Relaxed point defects in Rb2MgZn2Sn2S8 (C2)

Each is one defect in a periodic cell, named by the atoms that it adds and removes. Nearby atoms may have rearranged, and its site needn't be the most stable one. Unless it was free, the lattice is the bulk crystal's, which may come from another functional.

Zn in place of one S atom (Mg4Rb8S31Sn8Zn9, charge -2), relaxed in r2SCAN:
60
Lattice="10.8078 0 0.0046 5.399 0 10.814 2.6995 -12.7277 5.407" pbc="T T T"
Mg 10.775 -0.147 0.324
S 9.164 -1.603 1.309
S 3.952 -1.407 1.446
Sn 5.456 -2.87 2.731
Sn 10.77 -2.733 2.926
Zn 2.694 -0.639 3.505
S 4.015 -8.298 3.932
S 9.548 -8.543 3.996
Rb 6.714 -6.507 4.041
S 9.254 -4.473 4.024
S 6.858 -1.417 4.024
Rb 12.14 -6.302 4.053
S 4.044 -4.208 4.104
Mg 10.95 -0.085 4.866
Zn 2.782 -2.422 5.21
Zn 8.127 -2.941 5.346
Sn 10.837 -9.963 5.443
Sn 5.175 -10.003 5.515
Mg 5.484 -0.024 5.498
S 12.239 -4.035 6.548
S 9.474 -1.354 6.477
S 6.814 -8.371 6.738
Rb 4.063 -6.351 6.69
Rb 9.486 -6.349 6.722
S 12.247 -8.567 6.832
S 6.764 -4.22 6.799
S 9.456 -11.326 6.867
S 4.04 -1.315 6.94
S 14.484 -12.115 7.87
Zn 8.13 -9.75 8.001
Sn 10.792 -2.723 7.958
Sn 5.434 -2.778 8.201
Zn 13.403 -10.034 8.321
S 6.864 -11.304 9.385
S 14.852 -8.527 9.391
Rb 6.734 -6.368 9.439
Rb 12.131 -6.361 9.389
S 14.788 -4.314 9.398
S 9.45 -4.186 9.367
S 12.164 -1.395 9.417
S 11.831 -11.318 9.477
S 9.415 -8.407 9.498
S 6.871 -1.359 9.56
Zn 13.404 -2.925 10.718
Sn 5.39 -9.943 10.798
Zn 8.033 -2.922 10.841
Sn 10.704 -9.862 10.959
S 14.828 -11.437 12.058
Rb 9.373 -6.304 12.142
Rb 14.86 -6.306 12.135
S 6.713 -4.295 12.14
S 12.047 -4.341 12.08
S 6.714 -8.507 12.173
S 12.228 -8.438 12.152
S 9.42 -11.285 12.394
Zn 13.539 -9.965 13.47
Zn 8.087 -9.807 13.636
S 12.155 -11.263 14.725
S 17.683 -11.366 14.963
Mg 13.449 -12.647 16.164

Zn in place of one S atom (Mg4Rb8S31Sn8Zn9, charge -4), loosely relaxed in r2SCAN:
60
Lattice="10.8078 0 0.0046 5.399 0 10.814 2.6995 -12.7277 5.407" pbc="T T T"
Mg 0.443 -0.184 0.41
S 3.077 -0.84 0.953
S 9.406 -1.585 1.234
Sn 5.417 -2.699 2.487
Sn 10.876 -2.753 2.93
Zn 2.706 -0.721 3.31
S 4.039 -8.319 3.944
S 9.615 -8.561 4.04
Rb 6.731 -6.409 4.033
Rb 12.218 -6.264 4.039
S 9.375 -4.506 4.062
S 4.153 -4.316 4.062
S 6.965 -1.474 4.15
Zn 2.942 -2.532 4.947
Zn 8.153 -2.997 5.353
Sn 5.189 -10.054 5.494
Sn 10.852 -10.047 5.489
Mg 5.527 -0.098 5.468
S 9.545 -1.415 6.529
S 12.282 -4.112 6.587
S 6.805 -8.401 6.722
Rb 4.058 -6.396 6.676
Rb 9.5 -6.354 6.738
S 9.372 -11.377 6.849
S 6.772 -4.338 6.757
S 3.926 -1.382 6.778
S 12.193 -8.557 6.866
Zn 8.126 -9.753 8.018
Sn 5.325 -2.859 8.02
Sn 10.901 -2.754 7.996
S 14.348 -12.004 8.156
Zn 13.308 -9.942 8.435
S 6.778 -1.427 9.236
S 6.897 -11.296 9.389
S 14.861 -8.479 9.449
Rb 6.734 -6.34 9.437
Rb 12.132 -6.315 9.404
S 14.798 -4.369 9.356
S 9.468 -4.175 9.377
S 9.36 -8.35 9.525
S 11.686 -11.211 9.553
S 12.15 -1.428 9.571
Mg 13.489 -12.656 10.393
Zn 7.953 -2.854 10.703
Sn 5.426 -9.947 10.785
Zn 13.506 -3 10.833
Sn 10.593 -9.785 11.057
S 14.837 -11.384 12.093
Rb 9.457 -6.187 12.15
S 12.283 -4.492 12.102
S 6.756 -4.312 12.068
S 6.73 -8.518 12.2
S 12.2 -8.381 12.165
Rb 14.936 -6.325 12.16
S 9.333 -11.275 12.432
Zn 13.569 -9.868 13.464
Zn 8.04 -9.82 13.721
S 12.184 -11.183 14.652
S 17.799 -11.416 15.102
Mg 13.246 -12.709 16.173

Zn in place of one S atom (Mg4Rb8S31Sn8Zn9, charge +3, atomic moments summing to 0.7 μB), relaxed in r2SCAN:
60
Lattice="10.8078 0 0.0046 5.399 0 10.814 2.6995 -12.7277 5.407" pbc="T T T"
Mg 10.614 -0.025 0.024
S 4.022 -1.333 1.356
S 9.239 -1.351 1.468
Sn 10.736 -2.757 2.697
Sn 5.475 -2.762 2.803
S 4.015 -8.418 3.943
Rb 6.71 -6.334 4.064
Rb 12.151 -6.256 4.057
S 4.012 -4.151 4.081
S 9.447 -4.192 4.106
S 6.885 -1.289 4.068
S 12.217 -1.314 4.102
S 9.421 -8.307 4.173
Sn 10.843 -9.795 5.409
Zn 8.128 -2.781 5.447
Zn 2.756 -2.791 5.504
Mg 5.464 -0.043 5.57
Rb 4.01 -6.313 6.674
S 6.751 -4.218 6.739
S 9.659 -11.374 6.826
S 4.012 -11.332 6.798
S 12.183 -8.398 6.811
Rb 9.515 -6.219 6.817
S 12.157 -4.172 6.755
S 9.32 -1.325 6.84
S 3.928 -1.323 6.884
Zn 5.363 -12.689 8.055
Zn 13.476 -9.848 8.104
Sn 5.385 -2.793 8.127
Sn 10.808 -2.717 8.133
Zn 8.641 -10.239 8.453
S 14.984 -8.431 9.213
S 6.813 -11.329 9.406
S 12.127 -11.26 9.435
S 12.306 -1.342 9.423
S 9.465 -8.436 9.502
Rb 12.189 -6.267 9.463
Rb 6.778 -6.2 9.471
S 9.444 -4.156 9.508
S 14.846 -4.228 9.502
S 6.78 -1.308 9.455
Sn 16.171 -9.791 10.757
Zn 8.042 -2.776 10.764
Zn 13.488 -2.808 10.814
Mg 13.466 -12.611 10.948
Sn 10.919 -9.793 10.903
S 6.66 -8.274 12.055
S 12.286 -8.32 12.172
Rb 9.452 -6.25 12.162
Rb 14.853 -6.215 12.174
S 12.132 -4.187 12.18
S 6.779 -4.129 12.188
S 14.989 -11.217 12.25
S 9.429 -11.126 12.306
Zn 7.885 -9.614 13.418
Zn 13.67 -9.688 13.486
S 12.44 -11.222 14.692
S 17.509 -11.199 14.739
Sn 10.139 -10.721 15.11
Mg 13.6 -12.663 16.189

Zn in place of one S atom (Mg4Rb8S31Sn8Zn9, charge -1, atomic moments summing to 0.6 μB), relaxed in r2SCAN:
60
Lattice="10.8078 0 0.0046 5.399 0 10.814 2.6995 -12.7277 5.407" pbc="T T T"
Mg 10.808 -0.104 0.34
S 9.291 -1.629 1.399
S 3.957 -1.42 1.419
Sn 5.486 -2.865 2.723
Sn 10.951 -2.795 2.909
Zn 2.694 -0.607 3.347
S 4.043 -8.325 3.948
S 9.536 -8.54 4.002
Rb 12.158 -6.367 4.045
S 9.369 -4.412 4.032
S 6.879 -1.408 4.011
Rb 6.75 -6.488 4.056
S 4.035 -4.218 4.056
Zn 2.768 -2.594 5.227
Zn 8.158 -2.921 5.342
Sn 10.822 -9.966 5.449
Sn 5.155 -10.057 5.512
Mg 5.519 -0.007 5.489
S 9.486 -1.353 6.511
S 12.233 -4.079 6.576
S 6.784 -8.42 6.722
Rb 4.069 -6.383 6.695
Rb 9.472 -6.355 6.723
S 12.231 -8.556 6.824
S 6.754 -4.2 6.759
S 3.98 -1.317 6.827
S 9.448 -11.34 6.87
S 14.385 -12.136 7.998
Zn 8.111 -9.772 7.993
Sn 10.835 -2.708 7.988
Sn 5.395 -2.767 8.146
Zn 13.359 -9.988 8.345
S 6.825 -11.364 9.389
S 14.846 -8.53 9.41
Rb 6.717 -6.374 9.408
Rb 12.127 -6.36 9.392
S 14.798 -4.297 9.389
S 9.464 -4.179 9.351
S 11.72 -11.247 9.461
S 9.353 -8.392 9.493
S 6.83 -1.351 9.519
S 12.222 -1.4 9.461
Mg 13.485 -12.621 10.375
Sn 16.194 -9.947 10.812
Zn 8.032 -2.919 10.772
Zn 13.48 -2.917 10.785
Sn 10.642 -9.806 10.986
S 14.825 -11.428 12.087
Rb 9.398 -6.309 12.135
Rb 14.869 -6.315 12.141
S 6.755 -4.329 12.093
S 12.088 -4.338 12.099
S 6.718 -8.517 12.172
S 12.212 -8.415 12.155
S 9.413 -11.281 12.416
Zn 13.517 -9.937 13.481
Zn 8.075 -9.808 13.658
S 12.146 -11.272 14.705
S 17.671 -11.372 14.973
Mg 13.462 -12.63 16.141

Zn in place of one S atom (Mg4Rb8S31Sn8Zn9, charge -3, atomic moments summing to 0.6 μB), relaxed in r2SCAN:
60
Lattice="10.8078 0 0.0046 5.399 0 10.814 2.6995 -12.7277 5.407" pbc="T T T"
Mg 0.472 -0.141 0.412
S 3.034 -0.876 0.94
S 9.526 -1.611 1.321
Sn 5.524 -2.622 2.432
Sn 11.058 -2.828 2.889
Zn 2.644 -0.659 3.239
S 4.05 -8.336 3.935
S 4.138 -4.23 3.949
Rb 6.749 -6.368 4.038
Rb 12.243 -6.333 4.023
S 9.602 -8.55 4.056
S 9.491 -4.446 4.057
S 7.022 -1.462 4.159
Zn 2.829 -2.681 5.013
Zn 8.202 -2.987 5.36
Sn 5.166 -10.068 5.488
Sn 10.836 -10.044 5.503
Mg 5.585 -0.077 5.462
Rb 4.063 -6.407 6.647
S 12.288 -4.12 6.578
S 9.557 -1.424 6.569
S 6.782 -8.437 6.716
Rb 9.497 -6.358 6.735
S 6.762 -4.326 6.715
S 3.883 -1.363 6.66
S 9.376 -11.396 6.867
S 12.192 -8.555 6.871
Sn 5.286 -2.851 7.95
Zn 8.098 -9.793 8.012
Sn 10.947 -2.734 8.027
S 14.275 -12.052 8.266
Zn 13.292 -9.927 8.459
S 6.722 -1.421 9.18
S 14.792 -4.345 9.324
S 6.848 -11.376 9.394
Rb 6.706 -6.355 9.394
Rb 12.139 -6.326 9.423
S 9.493 -4.166 9.36
S 14.862 -8.495 9.459
S 9.299 -8.348 9.514
S 11.612 -11.149 9.551
S 12.207 -1.422 9.604
Mg 13.353 -12.509 10.522
Zn 7.922 -2.867 10.615
Sn 5.409 -9.971 10.804
Mg 10.555 -0.006 10.8
Zn 13.588 -2.977 10.862
Sn 10.546 -9.731 11.08
S 6.772 -4.36 11.997
Rb 9.481 -6.182 12.126
S 12.325 -4.454 12.121
S 14.826 -11.375 12.153
S 6.732 -8.544 12.197
S 12.191 -8.368 12.184
Rb 14.937 -6.35 12.164
S 9.348 -11.275 12.452
Zn 13.538 -9.86 13.511
Zn 8.023 -9.84 13.733
S 12.175 -11.218 14.678
S 17.778 -11.428 15.121

Zn in place of one Rb atom (Mg4Rb7S32Sn8Zn9, charge +1), loosely relaxed in r2SCAN:
60
Lattice="10.8078 0 0.0046 5.399 0 10.814 2.6995 -12.7277 5.407" pbc="T T T"
S 3.986 -1.444 1.368
S 9.391 -1.355 1.444
Sn 5.429 -2.857 2.669
Sn 10.832 -2.847 2.697
S 4.026 -8.55 4
S 9.469 -8.535 4.046
S 4.075 -4.304 4.03
S 6.867 -1.424 3.955
S 12.269 -1.352 3.95
S 9.525 -4.301 4.093
Rb 6.629 -6.466 4.171
Rb 12.325 -6.446 4.185
Zn 2.771 -2.799 5.134
Zn 8.139 -2.857 5.287
Mg 2.725 -12.712 5.403
Sn 10.837 -9.989 5.396
Sn 5.38 -9.932 5.409
Mg 8.055 -12.636 5.451
S 12.205 -8.548 6.737
S 6.902 -4.3 6.675
S 9.233 -1.315 6.714
S 6.805 -8.559 6.765
Rb 9.488 -6.522 6.754
S 12.109 -4.059 6.772
S 4.115 -1.485 6.752
S 4.126 -11.391 6.862
S 9.549 -11.415 6.873
Zn 8.125 -9.966 8.096
Zn 13.541 -9.934 8.087
Sn 5.754 -2.794 8.069
Sn 10.454 -2.785 8.113
Zn 13.513 -2.816 8.08
S 6.695 -11.398 9.334
S 12.119 -11.364 9.345
Rb 6.577 -6.489 9.291
Rb 12.316 -6.454 9.323
S 9.449 -8.521 9.435
S 14.9 -4.055 9.433
S 12.112 -1.509 9.445
S 14.856 -8.552 9.461
S 9.346 -4.353 9.49
S 6.998 -1.347 9.479
Mg 8.187 -12.657 10.713
Mg 13.521 -12.7 10.793
Sn 5.403 -9.982 10.82
Sn 10.833 -9.939 10.806
Zn 8.091 -2.897 10.891
Zn 13.498 -2.809 11.054
Rb 9.44 -6.472 12.117
S 6.717 -4.321 12.118
S 9.522 -11.381 12.248
S 6.773 -8.537 12.17
S 12.191 -8.497 12.172
Rb 14.881 -6.481 12.241
S 12.195 -4.345 12.152
S 14.912 -11.41 12.293
Zn 8.1 -9.969 13.503
Zn 13.513 -9.932 13.518
S 17.507 -11.438 14.738
S 12.1 -11.359 14.753

Zn in place of one Rb atom (Mg4Rb7S32Sn8Zn9, charge +2, atomic moments summing to 0.7 μB), relaxed in r2SCAN:
60
Lattice="10.8078 0 0.0046 5.399 0 10.814 2.6995 -12.7277 5.407" pbc="T T T"
S 3.977 -1.439 1.379
S 9.385 -1.352 1.454
Sn 5.425 -2.849 2.673
Sn 10.835 -2.841 2.696
S 6.878 -1.419 3.945
S 12.279 -1.35 3.943
S 4.023 -8.566 4.002
S 4.077 -4.302 4.033
S 9.457 -8.546 4.052
S 9.528 -4.297 4.093
Rb 6.62 -6.418 4.183
Rb 12.323 -6.388 4.187
Zn 2.777 -2.794 5.141
Zn 8.14 -2.854 5.287
Sn 5.388 -9.974 5.406
Sn 10.833 -10.02 5.392
Mg 10.82 -0.003 5.379
Mg 8.057 -12.666 5.455
S 12.227 -8.562 6.72
S 6.904 -4.295 6.678
S 9.224 -1.306 6.716
S 6.804 -8.571 6.765
Rb 9.497 -6.468 6.75
S 12.111 -4.041 6.769
S 4.111 -1.475 6.758
S 4.124 -11.402 6.863
S 9.545 -11.421 6.877
Zn 8.13 -9.982 8.1
Zn 13.536 -9.968 8.089
Sn 5.754 -2.786 8.065
Sn 10.452 -2.771 8.114
Zn 13.516 -2.81 8.089
S 6.699 -11.4 9.33
S 12.115 -11.374 9.342
Rb 6.569 -6.445 9.292
Rb 12.322 -6.391 9.315
S 9.455 -8.523 9.426
S 14.905 -4.047 9.439
S 12.115 -1.5 9.444
S 14.845 -8.567 9.463
S 9.348 -4.347 9.488
S 7.006 -1.345 9.472
Mg 8.186 -12.686 10.709
Sn 5.407 -10.012 10.824
Sn 10.827 -9.967 10.801
Mg 5.425 -0.02 10.81
Zn 8.095 -2.893 10.892
Zn 13.501 -2.807 11.057
Rb 9.442 -6.418 12.108
S 6.717 -4.318 12.115
S 9.513 -11.386 12.247
S 6.767 -8.544 12.177
S 12.19 -8.515 12.179
Rb 14.874 -6.43 12.244
S 12.19 -4.338 12.153
S 14.91 -11.423 12.29
Zn 8.09 -9.992 13.501
Zn 13.517 -9.961 13.517
S 12.102 -11.375 14.749
S 17.509 -11.449 14.738

Zn in place of one Sn atom (Mg4Rb8S32Sn7Zn9, charge -2), relaxed in r2SCAN:
60
Lattice="10.8078 0 0.0046 5.399 0 10.814 2.6995 -12.7277 5.407" pbc="T T T"
Mg 10.762 -0.124 0.102
S 3.959 -1.405 1.376
S 9.402 -1.499 1.456
Zn 10.807 -2.914 2.704
Sn 5.404 -2.804 2.704
S 4.036 -8.46 4.037
S 9.462 -8.48 4.032
Rb 6.786 -6.315 4.049
Rb 12.127 -6.2 4.039
S 12.214 -1.498 3.955
S 6.85 -1.404 4.031
S 4.08 -4.261 4.095
S 9.436 -4.327 4.069
Zn 8.191 -2.915 5.333
Zn 13.445 -2.788 5.344
Mg 10.853 -0.124 5.312
Sn 5.385 -9.917 5.409
Sn 10.82 -9.92 5.405
Mg 5.393 -0.028 5.403
Rb 4.054 -6.329 6.744
Rb 9.454 -6.311 6.727
S 6.752 -8.457 6.771
S 12.166 -8.454 6.774
S 6.764 -4.251 6.766
S 12.193 -4.262 6.778
S 3.956 -1.401 6.794
S 9.352 -1.397 6.778
S 4.076 -11.324 6.857
S 9.477 -11.31 6.854
Zn 8.101 -9.872 8.112
Zn 13.504 -9.885 8.114
Sn 5.404 -2.801 8.124
Sn 10.801 -2.802 8.099
S 6.723 -11.31 9.37
S 12.124 -11.324 9.372
S 14.818 -4.264 9.447
S 6.854 -1.396 9.443
S 12.251 -1.399 9.423
S 9.451 -8.454 9.454
S 14.844 -8.454 9.456
Rb 6.75 -6.314 9.495
Rb 12.151 -6.33 9.479
S 9.44 -4.253 9.456
Sn 10.813 -9.916 10.816
Sn 16.19 -9.921 10.825
Mg 10.814 -0.029 10.818
Zn 8.016 -2.915 10.886
Zn 13.572 -2.789 10.877
S 6.766 -4.326 12.149
S 12.125 -4.26 12.123
S 14.847 -11.342 12.23
S 6.74 -8.481 12.195
S 12.164 -8.46 12.187
Rb 9.417 -6.316 12.176
Rb 14.886 -6.204 12.19
S 9.479 -11.324 12.253
Zn 8.091 -9.895 13.525
Zn 13.508 -9.892 13.515
S 12.122 -11.323 14.788
S 17.559 -11.345 14.814

Sn in place of one S atom (Mg4Rb8S31Sn9Zn8, charge -2), loosely relaxed in r2SCAN:
60
Lattice="10.8078 0 0.0046 5.399 0 10.814 2.6995 -12.7277 5.407" pbc="T T T"
S 3.376 -0.733 1.32
S 9.138 -1.546 1.364
Sn 5.355 -2.766 2.463
Sn 10.704 -2.8 2.7
S 4.112 -8.399 3.973
Rb 6.763 -6.355 4.045
S 9.569 -8.387 4.076
Rb 12.238 -6.329 4.09
S 4.04 -4.323 4.112
S 9.487 -4.303 4.126
S 6.878 -1.468 4.115
S 12.142 -1.408 4.057
Sn 5.435 -9.973 5.344
Zn 2.696 -2.919 5.326
Mg 7.97 -12.636 5.416
Zn 8.107 -2.861 5.422
Mg 5.459 -0.063 5.421
Sn 10.85 -9.912 5.455
S 6.866 -8.414 6.711
Rb 4.098 -6.465 6.724
S 6.81 -4.366 6.72
S 3.87 -1.431 6.729
S 12.33 -8.606 6.831
Rb 9.522 -6.361 6.808
S 12.138 -4.252 6.817
S 9.357 -1.408 6.836
Sn 4.077 -11.831 6.894
S 9.492 -11.324 6.858
Sn 5.329 -2.923 7.945
Zn 8.141 -9.812 8.067
Sn 10.788 -2.788 8.177
Zn 13.718 -10.004 8.372
S 6.668 -1.405 9.197
S 6.833 -11.285 9.384
Rb 12.185 -6.414 9.439
S 14.839 -4.347 9.39
S 12.085 -11.298 9.466
S 9.477 -8.43 9.472
S 14.956 -8.38 9.531
Rb 6.815 -6.315 9.468
S 9.365 -4.096 9.611
S 12.189 -1.445 9.597
Mg 15.846 -0.286 10.562
Sn 5.52 -9.875 10.817
Zn 13.398 -3.094 10.831
Zn 7.981 -2.52 10.812
Mg 13.468 -12.696 10.882
Sn 10.781 -9.895 10.901
S 12.221 -8.416 12.144
S 12.31 -4.6 12.145
S 6.759 -4.11 12.121
S 14.965 -11.28 12.21
S 6.853 -8.423 12.195
Rb 14.989 -6.36 12.201
Rb 9.476 -6.266 12.176
S 9.454 -11.32 12.319
Zn 13.65 -9.771 13.468
Zn 8.149 -9.846 13.584
S 12.306 -11.206 14.607
S 17.433 -11.28 14.688

Sn in place of one S atom (Mg4Rb8S31Sn9Zn8, charge -1, atomic moments summing to 0.5 μB), loosely relaxed in r2SCAN:
60
Lattice="10.8078 0 0.0046 5.399 0 10.814 2.6995 -12.7277 5.407" pbc="T T T"
S 3.407 -0.857 1.296
S 9.191 -1.498 1.404
Sn 5.375 -2.739 2.488
Sn 10.724 -2.818 2.718
S 4.115 -8.414 3.992
Rb 6.768 -6.341 4.043
S 9.567 -8.401 4.057
Rb 12.241 -6.33 4.077
S 4.054 -4.287 4.083
S 9.487 -4.307 4.127
S 6.888 -1.457 4.111
S 12.158 -1.398 4.057
Zn 2.71 -2.906 5.334
Mg 7.974 -12.657 5.383
Sn 5.477 -9.944 5.372
Sn 10.82 -9.925 5.444
Zn 8.109 -2.862 5.43
Mg 5.435 -0.057 5.388
S 6.89 -8.382 6.709
Rb 4.093 -6.433 6.721
S 6.793 -4.338 6.737
S 3.871 -1.407 6.732
S 9.471 -11.339 6.849
S 12.292 -8.589 6.821
Rb 9.523 -6.344 6.799
S 12.158 -4.252 6.799
S 9.353 -1.415 6.848
Sn 4.247 -11.848 7.067
Sn 5.324 -2.887 7.961
Zn 8.144 -9.805 8.059
Sn 10.806 -2.794 8.165
Zn 13.502 -9.95 8.355
S 6.705 -1.39 9.224
S 6.777 -11.292 9.327
S 14.841 -4.312 9.414
S 12.044 -11.361 9.466
S 14.914 -8.453 9.458
S 9.478 -8.438 9.463
Rb 12.175 -6.369 9.456
Rb 6.796 -6.326 9.458
S 9.388 -4.129 9.593
S 12.207 -1.432 9.572
Mg 15.895 -0.291 10.604
Sn 5.489 -9.893 10.808
Zn 13.422 -3.031 10.84
Zn 7.962 -2.622 10.777
Mg 13.47 -12.713 10.904
Sn 10.774 -9.896 10.892
S 12.224 -8.429 12.131
S 6.745 -4.153 12.129
S 14.971 -11.3 12.229
S 6.826 -8.431 12.166
Rb 14.954 -6.365 12.175
Rb 9.484 -6.275 12.181
S 12.299 -4.517 12.165
S 9.436 -11.321 12.288
Zn 13.638 -9.791 13.471
Zn 8.158 -9.828 13.558
S 12.272 -11.216 14.606
S 17.516 -11.274 14.75

Sn in place of one Rb atom (Mg4Rb7S32Sn9Zn8, charge +1), relaxed in r2SCAN:
60
Lattice="10.8078 0 0.0046 5.399 0 10.814 2.6995 -12.7277 5.407" pbc="T T T"
S 9.363 -1.469 1.346
S 3.967 -1.437 1.413
Sn 5.45 -2.806 2.713
Sn 10.8 -2.845 2.711
S 4.011 -8.471 4.042
S 6.876 -1.392 4.025
S 12.198 -1.317 3.96
S 9.431 -8.492 4.057
Rb 6.703 -6.455 4.09
Rb 12.191 -6.456 4.09
S 9.454 -4.302 4.099
S 3.982 -4.201 4.142
Mg 8.076 -12.692 5.432
Sn 5.365 -9.867 5.45
Sn 10.795 -9.93 5.438
Zn 8.126 -2.846 5.351
Zn 13.479 -2.622 5.361
Mg 13.504 -12.657 5.489
S 12.269 -4.209 6.689
S 12.169 -8.467 6.765
S 6.741 -8.423 6.799
Rb 9.452 -6.422 6.76
Sn 4.06 -5.359 6.781
S 6.61 -4.198 6.789
S 9.352 -1.454 6.789
S 3.957 -1.257 6.792
S 4.1 -11.308 6.915
S 9.471 -11.339 6.889
Zn 8.074 -9.87 8.104
Zn 13.51 -9.849 8.124
Sn 10.812 -2.806 8.143
Sn 5.46 -2.544 8.164
S 6.686 -11.326 9.345
S 14.89 -4.199 9.325
S 12.094 -11.312 9.354
Rb 12.182 -6.458 9.428
S 9.426 -4.287 9.43
S 12.249 -1.387 9.437
S 9.428 -8.465 9.461
S 14.852 -8.449 9.465
Rb 6.716 -6.429 9.458
S 6.938 -1.288 9.518
Mg 13.451 -12.684 10.82
Mg 8.131 -12.637 10.769
Sn 10.796 -9.91 10.824
Sn 16.177 -9.93 10.827
Zn 8.122 -2.871 10.84
Zn 13.416 -2.844 10.836
S 6.758 -4.284 12.148
S 6.751 -8.509 12.196
S 12.163 -8.47 12.192
Rb 9.429 -6.417 12.165
Rb 14.864 -6.422 12.201
S 12.155 -4.312 12.167
S 14.866 -11.352 12.282
S 9.514 -11.348 12.28
Zn 8.096 -9.924 13.537
Zn 13.479 -9.913 13.544
S 17.503 -11.359 14.802
S 12.076 -11.314 14.817

Sn in place of one Zn atom (Mg4Rb8S32Sn9Zn7, charge +2), loosely relaxed in r2SCAN:
60
Lattice="10.8078 0 0.0046 5.399 0 10.814 2.6995 -12.7277 5.407" pbc="T T T"
S 9.331 -1.383 1.371
S 4.006 -1.295 1.448
Sn 5.475 -2.855 2.775
Sn 10.719 -2.718 2.782
S 9.424 -8.478 4.044
S 4.005 -4.256 4.043
S 6.873 -1.374 4.024
S 12.257 -1.371 4.022
S 4.027 -8.491 4.052
Rb 6.737 -6.422 4.055
Rb 12.151 -6.427 4.069
S 9.432 -4.27 4.056
Sn 5.397 -9.936 5.406
Sn 10.799 -9.911 5.407
Zn 8.107 -2.835 5.414
Zn 13.497 -2.835 5.399
Mg 13.434 -12.616 5.455
Rb 9.45 -6.424 6.749
S 6.767 -8.492 6.761
S 12.175 -8.483 6.775
Rb 4.058 -6.423 6.756
S 6.788 -4.256 6.763
S 12.17 -4.272 6.753
S 3.93 -1.376 6.78
S 9.351 -1.37 6.784
S 4.105 -11.359 6.876
S 9.519 -11.334 6.883
Sn 5.323 -2.856 8.035
Sn 10.887 -2.716 8.027
Zn 8.102 -9.898 8.114
Zn 13.503 -9.913 8.119
S 12.091 -11.354 9.345
S 6.797 -1.29 9.349
S 6.706 -11.343 9.352
S 9.443 -8.474 9.449
Rb 6.73 -6.477 9.437
S 12.277 -1.382 9.439
S 14.836 -8.491 9.454
Rb 12.176 -6.429 9.457
S 14.875 -4.264 9.506
S 9.438 -4.189 9.466
Mg 8.1 -12.69 10.809
Mg 13.505 -12.661 10.811
Sn 10.799 -9.937 10.81
Sn 16.201 -9.936 10.819
Zn 13.502 -2.854 10.813
Sn 8.095 -2.712 10.809
S 12.124 -4.263 12.118
S 6.748 -8.473 12.178
S 12.164 -8.494 12.177
Rb 9.466 -6.478 12.188
Rb 14.825 -6.428 12.174
S 6.755 -4.194 12.152
S 14.908 -11.352 12.286
S 9.484 -11.342 12.274
Zn 8.09 -9.895 13.512
Zn 13.5 -9.912 13.514
S 12.087 -11.359 14.749
S 17.482 -11.334 14.748
Mg 13.574 -12.614 16.169
